Relaxed surfaces of ZrZn2Ge2 (Cmcm)

Miller indices refer to the conventional cell with roughly a = 3.9 Å, b = 22.8 Å, c = 3.9 Å. A slab's termination, or an adsorbate's site, needn't be the most stable one. Unless it was free, the lattice is the bulk crystal's, which may come from another functional.

A (010) slab (4 Ge, 4 Zn and 2 Zr atoms), relaxed in RPBE:
10
Lattice="3.8857 0 0 0 3.8824 0 0 0 24.5586" pbc="T T F"
Zn 1.943 0.971 7.502
Zn 0 2.912 7.502
Ge 1.943 2.912 9.416
Zr 0 0.971 10.094
Ge 1.943 0.971 12.279
Ge 0 2.912 12.28
Zr 1.943 2.912 14.465
Ge 0 0.971 15.143
Zn 1.943 0.971 17.056
Zn 0 2.912 17.057

A (010) slab with H added as an adsorbate (16 Ge, 1 H, 16 Zn and 8 Zr atoms), relaxed in RPBE with the first 24 atoms held:
41
Lattice="-7.7714 0 0 -3.8857 -7.7648 0 0 0 24.5586" pbc="T T F"
Zn -9.714 -6.794 6.252
Zn -5.829 -6.794 6.252
Zn -7.771 -4.853 6.252
Zn -3.886 -4.853 6.252
Zn -5.829 -2.912 6.252
Zn -1.943 -2.912 6.252
Zn -7.771 -0.971 6.252
Zn -3.886 -0.971 6.252
Ge -9.714 -4.853 8.166
Ge -5.829 -4.853 8.166
Ge -5.829 -0.971 8.166
Ge -1.943 -0.971 8.166
Zr -7.771 -6.794 8.844
Zr -3.886 -6.794 8.844
Zr -7.771 -2.912 8.844
Zr -3.886 -2.912 8.844
Ge -9.714 -6.794 11.029
Ge -5.829 -6.794 11.029
Ge -7.771 -4.853 11.03
Ge -3.886 -4.853 11.03
Ge -5.829 -2.912 11.029
Ge -1.943 -2.912 11.029
Ge -7.771 -0.971 11.03
Ge -3.886 -0.971 11.03
Zr -5.829 -4.852 13.182
Zr -1.943 -0.967 13.177
Zr -9.714 -4.902 13.254
Zr -5.829 -0.916 13.253
Ge -7.772 -2.908 13.796
Ge -3.885 -2.908 13.796
Ge -7.747 -6.797 14.085
Ge -3.91 -6.797 14.085
Zn -5.829 -2.717 15.743
Zn -7.6 -4.755 15.757
Zn -4.057 -4.755 15.757
Zn -1.943 -3.119 15.752
Zn -7.991 -1.079 15.761
Zn -3.667 -1.079 15.761
Zn -9.714 -6.962 15.993
Zn -5.829 -6.778 15.971
H -9.714 -6.742 17.538

A (010) slab with H added as an adsorbate (16 Ge, 1 H, 16 Zn and 8 Zr atoms), relaxed in RPBE with the first 24 atoms held:
41
Lattice="-7.7714 0 0 -3.8857 -7.7648 0 0 0 24.5586" pbc="T T F"
Zn -9.714 -6.794 6.252
Zn -5.829 -6.794 6.252
Zn -7.771 -4.853 6.252
Zn -3.886 -4.853 6.252
Zn -5.829 -2.912 6.252
Zn -1.943 -2.912 6.252
Zn -7.771 -0.971 6.252
Zn -3.886 -0.971 6.252
Ge -9.714 -4.853 8.166
Ge -5.829 -4.853 8.166
Ge -5.829 -0.971 8.166
Ge -1.943 -0.971 8.166
Zr -7.771 -6.794 8.844
Zr -3.886 -6.794 8.844
Zr -7.771 -2.912 8.844
Zr -3.886 -2.912 8.844
Ge -9.714 -6.794 11.029
Ge -5.829 -6.794 11.029
Ge -7.771 -4.853 11.03
Ge -3.886 -4.853 11.03
Ge -5.829 -2.912 11.029
Ge -1.943 -2.912 11.029
Ge -7.771 -0.971 11.03
Ge -3.886 -0.971 11.03
Zr -9.723 -4.887 13.208
Zr -5.833 -4.885 13.157
Zr -1.945 -0.934 13.245
Zr -5.809 -0.936 13.27
Ge -3.888 -2.942 13.763
Ge -7.76 -2.871 13.939
Ge -7.771 -6.731 14.079
Ge -3.916 -6.851 14.237
Zn -5.73 -3.278 15.724
Zn -2.032 -2.908 15.666
Zn -3.926 -1.016 15.748
Zn -3.636 -4.864 15.771
Zn -8.134 -4.802 15.788
Zn -6.645 -0.831 16.03
Zn -5.956 -6.014 16.078
Zn -1.45 -0.587 16.565
H -7.709 -0.882 17.354

A (010) slab (16 Ge, 16 Zn and 8 Zr atoms), relaxed in RPBE with the first 24 atoms held:
40
Lattice="-7.7714 0 0 -3.8857 -7.7648 0 0 0 24.5586" pbc="T T F"
Zn -9.714 -6.794 6.252
Zn -5.829 -6.794 6.252
Zn -7.771 -4.853 6.252
Zn -3.886 -4.853 6.252
Zn -5.829 -2.912 6.252
Zn -1.943 -2.912 6.252
Zn -7.771 -0.971 6.252
Zn -3.886 -0.971 6.252
Ge -9.714 -4.853 8.166
Ge -5.829 -4.853 8.166
Ge -5.829 -0.971 8.166
Ge -1.943 -0.971 8.166
Zr -7.771 -6.794 8.844
Zr -3.886 -6.794 8.844
Zr -7.771 -2.912 8.844
Zr -3.886 -2.912 8.844
Ge -9.714 -6.794 11.029
Ge -5.829 -6.794 11.029
Ge -7.771 -4.853 11.03
Ge -3.886 -4.853 11.03
Ge -5.829 -2.912 11.029
Ge -1.943 -2.912 11.029
Ge -7.771 -0.971 11.03
Ge -3.886 -0.971 11.03
Zr -9.714 -4.898 13.236
Zr -5.829 -4.917 13.213
Zr -5.829 -0.931 13.24
Zr -1.943 -0.908 13.223
Ge -7.772 -2.912 13.75
Ge -3.884 -2.913 13.741
Ge -7.752 -6.796 14.199
Ge -3.907 -6.793 14.209
Zn -8.117 -4.737 15.748
Zn -5.825 -3.133 15.744
Zn -1.94 -2.709 15.74
Zn -3.525 -4.734 15.75
Zn -7.436 -1.093 15.76
Zn -4.217 -1.098 15.754
Zn -5.822 -5.676 16.407
Zn -1.943 -0.314 16.688
